Relaxed crystal structures

MgRh6SiAs3 (P-6m2), relaxed in r2SCAN:
{"group": "P-6m2", "cell": {"a": 7.218, "c": 3.615}, "sites": [["Mg", "1a", 0, 0, 0], ["Rh", "3j", 0.5334, 0.4666, 0], ["Rh", "3k", 0.199, 0.801, 0.5], ["Si", "1c", "1/3", "2/3", 0], ["As", "3k", 0.8136, 0.1864, 0.5]]}

MgRh7 (Fm-3m), relaxed in r2SCAN:
{"group": "Fm-3m", "cell": {"a": 7.627}, "sites": [["Mg", "4a", 0, 0, 0], ["Rh", "4b", 0.5, 0.5, 0.5], ["Rh", "24d", 0, 0.25, 0.25]]}

Mg2RhSi2 (C2/m), relaxed in r2SCAN:
{"group": "C2/m", "cell": {"a": 9.809, "b": 4.048, "c": 9.502, "beta": 117.89}, "sites": [["Mg", "4i", 0.0045, 0, 0.18], ["Mg", "4i", 0.1927, 0, 0.6072], ["Rh", "4i", 0.2734, 0, 0.1344], ["Si", "4i", 0.3632, 0, 0.9411], ["Si", "4i", 0.4882, 0, 0.6177]]}

Rh4Si5 (P21/m), relaxed in r2SCAN:
{"group": "P2_1/m", "cell": {"a": 5.941, "b": 3.528, "c": 12.334, "beta": 100.03}, "sites": [["Rh", "2e", 0.1065, 0.25, 0.2735], ["Rh", "2e", 0.209, 0.25, 0.0503], ["Rh", "2e", 0.2878, 0.25, 0.7302], ["Rh", "2e", 0.3001, 0.25, 0.5002], ["Si", "2e", 0.0236, 0.25, 0.8601], ["Si", "2e", 0.4653, 0.25, 0.2237], ["Si", "2e", 0.4877, 0.25, 0.9227], ["Si", "2e", 0.6382, 0.25, 0.6356], ["Si", "2e", 0.8943, 0.25, 0.4235]]}

Rh4Si5 (P21/m), relaxed in revTPSS:
{"group": "P2_1/m", "cell": {"a": 5.904, "b": 3.51, "c": 12.304, "beta": 100.11}, "sites": [["Rh", "2e", 0.105, 0.25, 0.273], ["Rh", "2e", 0.2049, 0.25, 0.0503], ["Rh", "2e", 0.2822, 0.25, 0.728], ["Rh", "2e", 0.3023, 0.25, 0.4988], ["Si", "2e", 0.0204, 0.25, 0.8604], ["Si", "2e", 0.4672, 0.25, 0.2242], ["Si", "2e", 0.4862, 0.25, 0.9221], ["Si", "2e", 0.6397, 0.25, 0.6364], ["Si", "2e", 0.8926, 0.25, 0.4233]]}

Rh2Si (Pnma), relaxed in r2SCAN:
{"group": "Pnma", "cell": {"a": 5.455, "b": 3.922, "c": 7.364}, "sites": [["Rh", "4c", 0.0269, 0.25, 0.1962], ["Rh", "4c", 0.1588, 0.25, 0.5697], ["Si", "4c", 0.2233, 0.25, 0.8935]]}

Rh2Si (I4/mcm), relaxed in r2SCAN:
{"group": "I4/mcm", "cell": {"a": 5.653, "c": 4.966}, "sites": [["Rh", "8h", 0.1648, 0.6648, 0], ["Si", "4a", 0, 0, 0.25]]}

Mg3Rh4As (I4/mmm), relaxed in r2SCAN:
{"group": "I4/mmm", "cell": {"a": 4.309, "c": 12.298}, "sites": [["Mg", "2a", 0, 0, 0], ["Mg", "4e", 0, 0, 0.2474], ["Rh", "8g", 0, 0.5, 0.1184], ["As", "2b", 0, 0, 0.5]]}

Mg3Rh4As (Im-3m), relaxed in r2SCAN:
{"group": "Im-3m", "cell": {"a": 6.097}, "sites": [["As", "2a", 0, 0, 0], ["Mg", "6b", 0, 0.5, 0.5], ["Rh", "8c", 0.25, 0.25, 0.25]]}
